Relaxed structures from a DFT study of AlClF2 adsorbed on Al-terminated RuAl(100)

They can include metastable forms and reference structures, such as a clean host or a free molecule. Learned potentials proposed many of the starting structures, and made any amorphous part.

A slab (Al49ClF2Ru36), relaxed in rev-vdW-DF2 with the first 48 atoms held:
88
Lattice="10.7907 0 0 -4.1503 9.9606 0 0 0 25" pbc="T T F"
Al 0 0 6
Al 4.15 0.83 6
Al 8.3 1.66 6
Al 1.66 2.49 6
Al 5.81 3.32 6
Al -0.83 4.15 6
Al 3.32 4.98 6
Al 7.471 5.81 6
Al 0.83 6.64 6
Al 4.98 7.471 6
Al -1.66 8.3 6
Al 2.49 9.131 6
Ru 2.075 0.415 7.496
Ru 6.225 1.245 7.496
Ru -0.415 2.075 7.496
Ru 3.735 2.905 7.496
Ru 7.886 3.735 7.496
Ru 1.245 4.565 7.496
Ru 5.395 5.395 7.496
Ru -1.245 6.225 7.496
Ru 2.905 7.056 7.496
Ru 7.055 7.886 7.496
Ru 0.415 8.716 7.496
Ru 4.565 9.546 7.496
Al 0 0 8.993
Al 4.15 0.83 8.993
Al 8.3 1.66 8.993
Al 1.66 2.49 8.993
Al 5.81 3.32 8.993
Al -0.83 4.15 8.993
Al 3.32 4.98 8.993
Al 7.471 5.81 8.993
Al 0.83 6.64 8.993
Al 4.98 7.471 8.993
Al -1.66 8.3 8.993
Al 2.49 9.131 8.993
Ru 2.075 0.415 10.489
Ru 6.225 1.245 10.489
Ru -0.415 2.075 10.489
Ru 3.735 2.905 10.489
Ru 7.886 3.735 10.489
Ru 1.245 4.565 10.489
Ru 5.395 5.395 10.489
Ru -1.245 6.225 10.489
Ru 2.905 7.056 10.489
Ru 7.055 7.886 10.489
Ru 0.415 8.716 10.489
Ru 4.565 9.546 10.489
Al 0.032 0.01 11.989
Al 4.122 0.829 12.01
Al 8.31 1.665 11.959
Al 1.67 2.464 12.01
Al 5.801 3.314 11.964
Al -0.824 4.138 11.956
Al 3.318 4.969 11.964
Al 7.471 5.808 11.952
Al 0.831 6.651 11.959
Al 4.978 7.47 11.952
Al -1.663 8.334 11.989
Al 2.476 9.131 11.956
Ru 6.245 1.249 13.518
Ru -0.398 2.072 13.527
Ru 3.724 2.889 13.548
Ru 7.885 3.737 13.512
Ru 1.241 4.585 13.518
Ru 5.398 5.4 13.492
Ru -1.244 6.208 13.489
Ru 2.907 7.056 13.512
Ru 7.055 7.885 13.499
Ru 0.405 8.73 13.527
Ru 4.549 9.54 13.489
Ru 2.082 0.424 13.97
Al 8.316 1.668 14.778
Al 5.804 3.337 14.771
Al -0.842 4.146 14.774
Al 3.338 4.981 14.771
Al 7.461 5.812 14.775
Al 0.831 6.658 14.778
Al 4.986 7.463 14.775
Al -1.648 8.16 14.815
Al 2.49 9.118 14.774
Al 6.506 9.918 14.815
Al 4.333 0.863 14.933
Al 1.62 2.672 14.933
Al 2.182 0.575 16.478
F 3.957 0.79 16.798
F 1.698 2.295 16.798
Cl -2.785 9.304 18.026

A slab (Al49ClF2Ru36), relaxed in rev-vdW-DF2 with the first 48 atoms held:
88
Lattice="10.7907 0 0 -4.1503 9.9606 0 0 0 25" pbc="T T F"
Al 0 0 6
Al 4.15 0.83 6
Al 8.3 1.66 6
Al 1.66 2.49 6
Al 5.81 3.32 6
Al -0.83 4.15 6
Al 3.32 4.98 6
Al 7.471 5.81 6
Al 0.83 6.64 6
Al 4.98 7.471 6
Al -1.66 8.3 6
Al 2.49 9.131 6
Ru 2.075 0.415 7.496
Ru 6.225 1.245 7.496
Ru -0.415 2.075 7.496
Ru 3.735 2.905 7.496
Ru 7.886 3.735 7.496
Ru 1.245 4.565 7.496
Ru 5.395 5.395 7.496
Ru -1.245 6.225 7.496
Ru 2.905 7.056 7.496
Ru 7.055 7.886 7.496
Ru 0.415 8.716 7.496
Ru 4.565 9.546 7.496
Al 0 0 8.993
Al 4.15 0.83 8.993
Al 8.3 1.66 8.993
Al 1.66 2.49 8.993
Al 5.81 3.32 8.993
Al -0.83 4.15 8.993
Al 3.32 4.98 8.993
Al 7.471 5.81 8.993
Al 0.83 6.64 8.993
Al 4.98 7.471 8.993
Al -1.66 8.3 8.993
Al 2.49 9.131 8.993
Ru 2.075 0.415 10.489
Ru 6.225 1.245 10.489
Ru -0.415 2.075 10.489
Ru 3.735 2.905 10.489
Ru 7.886 3.735 10.489
Ru 1.245 4.565 10.489
Ru 5.395 5.395 10.489
Ru -1.245 6.225 10.489
Ru 2.905 7.056 10.489
Ru 7.055 7.886 10.489
Ru 0.415 8.716 10.489
Ru 4.565 9.546 10.489
Al 4.152 0.823 11.959
Al 8.303 1.666 11.96
Al 1.656 2.508 11.96
Al 5.817 3.321 11.959
Al -0.835 4.179 12.009
Al 3.302 4.977 11.96
Al 7.502 5.81 11.99
Al 0.802 6.634 12.009
Al 4.983 7.47 11.952
Al -1.648 8.271 11.99
Al 2.485 9.126 11.96
Al -4.149 9.959 11.952
Ru 2.074 0.436 13.492
Ru 6.225 1.246 13.497
Ru -0.411 2.058 13.517
Ru 3.742 2.901 13.515
Ru 7.898 3.739 13.531
Ru 1.223 4.58 13.542
Ru 5.375 5.389 13.492
Ru 2.923 7.059 13.516
Ru 7.06 7.883 13.497
Ru 0.416 8.702 13.531
Ru 4.57 9.543 13.502
Ru -1.237 6.221 13.97
Al 4.16 0.822 14.778
Al 8.289 1.646 14.772
Al 1.671 2.508 14.772
Al 5.822 3.315 14.778
Al 3.308 4.964 14.772
Al 7.329 5.792 14.816
Al 4.991 7.478 14.776
Al -1.698 8.439 14.816
Al 2.499 9.147 14.772
Al 6.638 9.948 14.777
Al -0.804 3.968 14.933
Al 1.01 6.686 14.932
Al -1.084 6.122 16.476
F -0.873 4.348 16.799
F 0.638 6.603 16.796
Cl -2.304 6.956 18.024

A slab (Al49ClF2Ru36), relaxed in rev-vdW-DF2 with the first 48 atoms held:
88
Lattice="10.7907 0 0 -4.1503 9.9606 0 0 0 25" pbc="T T F"
Al 0 0 6
Al 4.15 0.83 6
Al 8.3 1.66 6
Al 1.66 2.49 6
Al 5.81 3.32 6
Al -0.83 4.15 6
Al 3.32 4.98 6
Al 7.471 5.81 6
Al 0.83 6.64 6
Al 4.98 7.471 6
Al -1.66 8.3 6
Al 2.49 9.131 6
Ru 2.075 0.415 7.496
Ru 6.225 1.245 7.496
Ru -0.415 2.075 7.496
Ru 3.735 2.905 7.496
Ru 7.886 3.735 7.496
Ru 1.245 4.565 7.496
Ru 5.395 5.395 7.496
Ru -1.245 6.225 7.496
Ru 2.905 7.056 7.496
Ru 7.055 7.886 7.496
Ru 0.415 8.716 7.496
Ru 4.565 9.546 7.496
Al 0 0 8.993
Al 4.15 0.83 8.993
Al 8.3 1.66 8.993
Al 1.66 2.49 8.993
Al 5.81 3.32 8.993
Al -0.83 4.15 8.993
Al 3.32 4.98 8.993
Al 7.471 5.81 8.993
Al 0.83 6.64 8.993
Al 4.98 7.471 8.993
Al -1.66 8.3 8.993
Al 2.49 9.131 8.993
Ru 2.075 0.415 10.489
Ru 6.225 1.245 10.489
Ru -0.415 2.075 10.489
Ru 3.735 2.905 10.489
Ru 7.886 3.735 10.489
Ru 1.245 4.565 10.489
Ru 5.395 5.395 10.489
Ru -1.245 6.225 10.489
Ru 2.905 7.056 10.489
Ru 7.055 7.886 10.489
Ru 0.415 8.716 10.489
Ru 4.565 9.546 10.489
Al -0.012 0.029 11.994
Al 4.144 0.83 11.951
Al 8.329 1.667 12.011
Al 1.627 2.487 11.99
Al 5.831 3.325 11.961
Al -0.827 4.12 12.007
Al 3.316 4.98 11.956
Al 7.474 5.792 11.961
Al 0.826 6.637 11.957
Al 4.979 7.479 11.96
Al -1.663 8.302 11.954
Al 2.497 9.135 11.959
Ru 2.067 0.419 13.506
Ru 6.203 1.241 13.509
Ru 3.754 2.912 13.489
Ru 7.912 3.721 13.546
Ru 1.232 4.562 13.518
Ru 5.389 5.401 13.517
Ru -1.247 6.237 13.514
Ru 2.906 7.054 13.493
Ru 7.058 7.863 13.496
Ru 0.41 8.719 13.501
Ru 4.568 9.561 13.538
Ru -0.43 2.082 14.006
Al 4.139 0.823 14.776
Al 1.798 2.522 14.813
Al 5.82 3.337 14.769
Al 3.306 4.987 14.774
Al 7.464 5.792 14.776
Al 0.842 6.652 14.768
Al 4.969 7.479 14.779
Al -1.654 8.306 14.776
Al 2.482 9.114 14.768
Al 6.686 9.812 14.835
Al 8.101 1.618 14.934
Al -0.84 4.323 14.943
Al -0.604 2.043 16.513
F 8.425 1.647 16.783
Cl -0.642 4.11 17.418
F 0.221 0.939 17.491

A slab (Al49ClF2Ru36), relaxed in rev-vdW-DF2 with the first 48 atoms held:
88
Lattice="10.7907 0 0 -4.1503 9.9606 0 0 0 25" pbc="T T F"
Al 0 0 6
Al 4.15 0.83 6
Al 8.3 1.66 6
Al 1.66 2.49 6
Al 5.81 3.32 6
Al -0.83 4.15 6
Al 3.32 4.98 6
Al 7.471 5.81 6
Al 0.83 6.64 6
Al 4.98 7.471 6
Al -1.66 8.3 6
Al 2.49 9.131 6
Ru 2.075 0.415 7.496
Ru 6.225 1.245 7.496
Ru -0.415 2.075 7.496
Ru 3.735 2.905 7.496
Ru 7.886 3.735 7.496
Ru 1.245 4.565 7.496
Ru 5.395 5.395 7.496
Ru -1.245 6.225 7.496
Ru 2.905 7.056 7.496
Ru 7.055 7.886 7.496
Ru 0.415 8.716 7.496
Ru 4.565 9.546 7.496
Al 0 0 8.993
Al 4.15 0.83 8.993
Al 8.3 1.66 8.993
Al 1.66 2.49 8.993
Al 5.81 3.32 8.993
Al -0.83 4.15 8.993
Al 3.32 4.98 8.993
Al 7.471 5.81 8.993
Al 0.83 6.64 8.993
Al 4.98 7.471 8.993
Al -1.66 8.3 8.993
Al 2.49 9.131 8.993
Ru 2.075 0.415 10.489
Ru 6.225 1.245 10.489
Ru -0.415 2.075 10.489
Ru 3.735 2.905 10.489
Ru 7.886 3.735 10.489
Ru 1.245 4.565 10.489
Ru 5.395 5.395 10.489
Ru -1.245 6.225 10.489
Ru 2.905 7.056 10.489
Ru 7.055 7.886 10.489
Ru 0.415 8.716 10.489
Ru 4.565 9.546 10.489
Al -0.829 4.132 11.945
Al 4.122 0.822 12.004
Al 8.299 1.652 11.961
Al 1.668 2.457 11.981
Al 5.811 3.314 11.958
Al 3.324 4.98 11.953
Al 7.464 5.824 11.958
Al 0.831 6.667 11.954
Al 4.988 7.481 11.966
Al -1.666 8.326 12.003
Al 2.484 9.133 11.969
Al -4.123 9.959 12.006
Ru 6.226 1.249 13.531
Ru -0.412 2.061 13.51
Ru 3.739 2.897 13.512
Ru 7.888 3.735 13.502
Ru 1.244 4.589 13.475
Ru 5.391 5.395 13.495
Ru -1.237 6.188 13.477
Ru 2.911 7.054 13.516
Ru 0.401 8.737 13.546
Ru 4.557 9.546 13.536
Ru 7.059 7.905 13.551
Ru 2.08 0.382 13.933
Al 8.296 1.678 14.779
Al 1.636 2.617 14.768
Al 5.815 3.342 14.776
Al -0.826 4.134 14.768
Al 3.325 4.973 14.772
Al 7.461 5.806 14.759
Al 0.836 6.652 14.76
Al 4.989 7.46 14.787
Al 2.479 9.119 14.788
Al 10.637 0.011 14.943
Al 4.283 0.906 14.942
Al -1.617 8.079 14.876
Al 2.113 0.224 16.393
F 0.405 0.337 16.898
F 3.646 0.986 16.898
Cl -1.636 8.188 17.368
